Relaxed crystal structures

Na3B4N5 (P-6), relaxed in r2SCAN:
{"group": "P-6", "cell": {"a": 4.297, "c": 9.845}, "sites": [["B", "1a", 0, 0, 0], ["N", "2g", 0, 0, 0.137], ["Na", "2h", "1/3", "2/3", 0.2007], ["Na", "1e", "2/3", "1/3", 0], ["B", "3k", 0.333, 0.0007, 0.5], ["N", "3k", 0.6655, -0.0007, 0.5]]}

Si3BN5 (C2/m), relaxed in r2SCAN:
{"group": "C2/m", "cell": {"a": 18.909, "b": 2.802, "c": 7.648, "beta": 112.29}, "sites": [["Si", "4i", 0.6274, 0, 0.4522], ["Si", "4i", 0.2164, 0, 0.2459], ["Si", "4i", 0.6478, 0, 0.8646], ["B", "4i", 0.9899, 0, 0.2904], ["N", "4i", 0.0712, 0, 0.3911], ["N", "4i", 0.687, 0, 0.3279], ["N", "4i", 0.1762, 0, 1.002], ["N", "4i", 0.6852, 0, 0.6892], ["N", "4i", 0.4516, 0, 0.2447]]}
